Relaxed structures: I4/mmm K2HgO2(110) on P42/mnm MgF2(101)

2 cells of K2HgO2(110) on 3 of MgF2(101), with [1-10] along [10-1]; the film is strained by +0.8% and −1.6% in the plane and +0.2% along its normal. The learned potential PET-MAD placed the film on the substrate, for up to three pairs of terminations. DFT then relaxed up to 6 Å on each side of the interface, with the rest of the substrate held and the rest of the film rigid, and the same atoms of each slab alone.

The interface (96 F, 14 Hg, 28 K, 48 Mg and 28 O atoms), relaxed in r2SCAN+rVV10:
214
Lattice="0 5.495 0 -13.759 0 0 0 0 50.4" pbc="T T F"
F -12.851 2.258 6.52
F -8.264 2.258 6.52
F -3.678 2.258 6.52
F -12.378 5.004 6.518
F -7.792 5.004 6.518
F -3.205 5.004 6.518
Mg -13.629 0.723 7.307
Mg -9.043 0.723 7.307
Mg -4.457 0.723 7.307
Mg -11.597 3.471 7.306
Mg -7.01 3.471 7.306
Mg -2.424 3.471 7.306
F -10.572 1.837 7.973
F -5.986 1.837 7.973
F -1.399 1.837 7.973
F -10.069 4.585 7.974
F -5.483 4.585 7.974
F -0.896 4.585 7.974
F -12.857 0.598 9.097
F -8.271 0.598 9.097
F -3.684 0.598 9.097
F -12.369 3.345 9.097
F -7.782 3.345 9.097
F -3.196 3.345 9.097
Mg -11.445 1.75 9.807
Mg -6.859 1.75 9.807
Mg -2.273 1.75 9.807
Mg -9.193 4.497 9.807
Mg -4.607 4.497 9.807
Mg -0.021 4.497 9.807
F -10.568 0.156 10.572
F -5.982 0.156 10.572
F -1.395 0.156 10.572
F -10.07 2.903 10.572
F -5.484 2.903 10.572
F -0.897 2.903 10.572
F -12.371 1.682 11.582
F -7.784 1.682 11.582
F -3.198 1.682 11.582
F -12.854 4.429 11.582
F -8.268 4.429 11.582
F -3.681 4.429 11.582
Mg -11.466 0.093 12.347
Mg -6.88 0.093 12.347
Mg -2.293 0.093 12.347
Mg -9.173 2.84 12.347
Mg -4.586 2.84 12.347
Mg 0 2.84 12.347
F -10.078 1.252 13.112
F -5.491 1.252 13.112
F -0.905 1.252 13.112
F -10.561 3.999 13.112
F -5.975 3.999 13.112
F -1.388 3.999 13.112
F -12.371 0.015 14.108
F -7.784 0.015 14.108
F -3.198 0.015 14.108
F -12.854 2.762 14.108
F -8.268 2.762 14.108
F -3.681 2.762 14.108
Mg -9.173 1.173 14.873
Mg -4.586 1.173 14.873
Mg 0 1.173 14.873
Mg -11.466 3.921 14.873
Mg -6.88 3.921 14.873
Mg -2.293 3.921 14.873
F -10.561 2.332 15.638
F -5.975 2.332 15.638
F -1.388 2.332 15.638
F -10.078 5.08 15.638
F -5.491 5.08 15.638
F -0.905 5.08 15.638
F -12.854 1.095 16.634
F -8.268 1.095 16.634
F -3.681 1.095 16.634
F -12.371 3.842 16.634
F -7.784 3.842 16.634
F -3.198 3.842 16.634
Mg -11.466 2.254 17.399
Mg -6.88 2.254 17.399
Mg -2.293 2.254 17.399
Mg -9.173 5.001 17.399
Mg -4.586 5.001 17.399
Mg 0 5.001 17.399
F -10.561 0.665 18.164
F -5.975 0.665 18.164
F -1.388 0.665 18.164
F -10.078 3.413 18.164
F -5.491 3.413 18.164
F -0.905 3.413 18.164
F -12.371 2.175 19.161
F -7.784 2.175 19.161
F -3.198 2.175 19.161
F -12.854 4.923 19.161
F -8.268 4.923 19.161
F -3.681 4.923 19.161
Mg -11.466 0.587 19.925
Mg -6.88 0.587 19.925
Mg -2.293 0.587 19.925
Mg -9.173 3.334 19.925
Mg -4.586 3.334 19.925
Mg 0 3.334 19.925
F -10.068 1.743 20.679
F -5.48 1.734 20.677
F -0.85 1.7 20.678
F -10.616 4.448 20.678
F -5.986 4.481 20.677
F -1.397 4.491 20.679
F -12.356 0.495 21.732
F -7.744 0.533 21.721
F -3.174 0.573 21.702
F -12.869 3.243 21.732
F -8.292 3.32 21.702
F -3.722 3.281 21.721
Mg -9.161 1.728 22.425
Mg -2.303 4.476 22.424
Mg -13.712 1.628 22.505
Mg -4.65 1.647 22.483
Mg -11.514 4.375 22.506
Mg -6.814 4.394 22.482
F -10.065 0.068 23.014
F -1.4 2.817 23.015
F -6.064 2.743 23.216
F -5.401 5.491 23.216
F -0.856 0.058 23.274
F -10.609 2.804 23.273
F -8.28 1.594 24.209
F -3.185 4.343 24.205
F -3.756 1.6 24.28
F -7.708 4.346 24.279
F -12.898 1.623 24.473
F -12.328 4.368 24.477
Mg -2.268 2.696 24.676
Mg -9.198 5.438 24.675
Mg -6.919 2.666 25.139
Mg -4.545 5.411 25.138
Mg -11.364 2.708 25.209
Mg -0.1 5.463 25.21
F -10.398 1.073 25.561
F -5.957 1.095 25.63
F -1.543 1.255 25.604
F -5.505 3.841 25.631
F -1.069 3.83 25.562
F -9.921 3.995 25.604
O -7.432 2.623 27.267
O -4.03 5.352 27.268
O -11.389 2.651 27.445
O -0.073 5.421 27.444
K -4.617 2.499 27.511
K -6.848 5.265 27.512
Hg -9.387 2.575 27.56
K -0.102 2.616 27.575
K -11.359 5.341 27.574
Hg -2.074 5.33 27.561
O -4.302 2.537 30.189
K -11.536 2.572 30.205
K -6.892 2.626 30.166
Hg -2.336 2.603 30.242
Hg -9.118 5.349 30.242
K -4.563 5.301 30.167
K -13.678 5.396 30.202
O -7.152 5.394 30.188
O -0.377 2.674 30.269
O -11.078 5.299 30.268
O -0.329 0.052 32.93
O -11.125 2.401 32.936
K -4.634 2.533 32.933
Hg -9.167 2.606 32.934
K -13.701 2.667 32.934
O -7.208 2.8 32.93
O -4.245 5.148 32.936
K -11.514 5.28 32.933
K -6.822 5.415 32.934
Hg -2.287 5.353 32.934
O -7.208 0.052 35.661
O -4.245 2.401 35.667
K -11.514 2.533 35.664
Hg -2.287 2.606 35.665
K -6.822 2.667 35.665
O -0.329 2.8 35.661
O -11.125 5.148 35.667
K -4.634 5.28 35.664
K -13.701 5.415 35.665
Hg -9.167 5.353 35.665
O -0.329 0.052 38.393
O -11.125 2.401 38.399
K -4.634 2.533 38.396
Hg -9.167 2.606 38.397
K -13.701 2.667 38.397
O -7.208 2.8 38.393
O -4.245 5.148 38.399
K -11.514 5.28 38.396
K -6.822 5.415 38.397
Hg -2.287 5.353 38.397
K -11.507 2.56 41.125
K -6.835 2.65 41.125
K -4.628 5.307 41.125
K -13.714 5.398 41.125
O -4.26 2.546 41.159
Hg -2.291 2.607 41.151
O -0.325 2.665 41.156
O -11.139 5.293 41.159
Hg -9.171 5.355 41.151
O -7.204 5.412 41.156
O -7.212 2.631 43.85
O -0.332 5.379 43.85
K -13.695 2.627 43.885
O -11.142 2.578 43.854
Hg -9.176 2.609 43.865
K -4.654 2.585 43.884
K -11.534 5.332 43.884
O -4.262 5.325 43.854
K -6.816 5.375 43.885
Hg -2.297 5.357 43.865

The strained slab of I4/mmm K2HgO2(110) alone (14 Hg, 28 K and 28 O atoms), relaxed in r2SCAN+rVV10:
70
Lattice="0 5.495 0 -13.759 0 0 0 0 30.24" pbc="T T F"
K -13.685 2.615 6.911
Hg -9.17 2.599 6.947
K -4.654 2.583 6.912
K -11.534 5.331 6.912
Hg -2.291 5.347 6.948
K -6.806 5.362 6.91
O -11.133 2.574 6.957
O -7.208 2.624 6.956
O -4.253 5.321 6.957
O -0.328 5.372 6.956
O -4.25 2.541 9.635
Hg -2.286 2.599 9.639
O -0.323 2.655 9.635
O -11.129 5.289 9.635
Hg -9.166 5.346 9.639
O -7.202 5.403 9.634
K -11.489 2.559 9.664
K -6.844 2.637 9.661
K -4.609 5.307 9.664
K -13.723 5.385 9.661
O -0.323 0.046 12.387
O -11.119 2.395 12.393
K -4.629 2.527 12.39
Hg -9.162 2.6 12.391
K -13.696 2.662 12.391
O -7.203 2.794 12.387
O -4.24 5.143 12.393
K -11.508 5.274 12.39
Hg -2.282 5.347 12.391
K -6.816 5.409 12.391
O -7.203 0.046 15.119
O -4.24 2.395 15.125
K -11.508 2.527 15.122
Hg -2.282 2.6 15.123
K -6.816 2.662 15.123
O -0.323 2.794 15.119
O -11.119 5.143 15.125
Hg -9.162 5.347 15.123
K -4.629 5.274 15.122
K -13.696 5.409 15.123
O -0.323 0.046 17.851
O -11.119 2.395 17.857
K -4.629 2.527 17.854
Hg -9.162 2.6 17.855
K -13.696 2.662 17.855
O -7.203 2.794 17.851
O -4.24 5.143 17.857
K -11.508 5.274 17.854
Hg -2.282 5.347 17.855
K -6.816 5.409 17.855
O -4.255 2.54 20.617
K -11.502 2.554 20.582
K -6.83 2.645 20.582
Hg -2.286 2.602 20.608
O -0.319 2.659 20.614
O -11.134 5.287 20.617
Hg -9.166 5.349 20.608
K -4.622 5.301 20.582
K -13.709 5.392 20.582
O -7.199 5.406 20.614
K -13.69 2.622 23.343
O -11.136 2.572 23.312
Hg -9.171 2.603 23.323
O -7.207 2.626 23.307
K -4.649 2.579 23.342
K -11.528 5.327 23.342
O -4.257 5.32 23.312
K -6.811 5.369 23.343
Hg -2.291 5.351 23.323
O -0.327 5.373 23.307
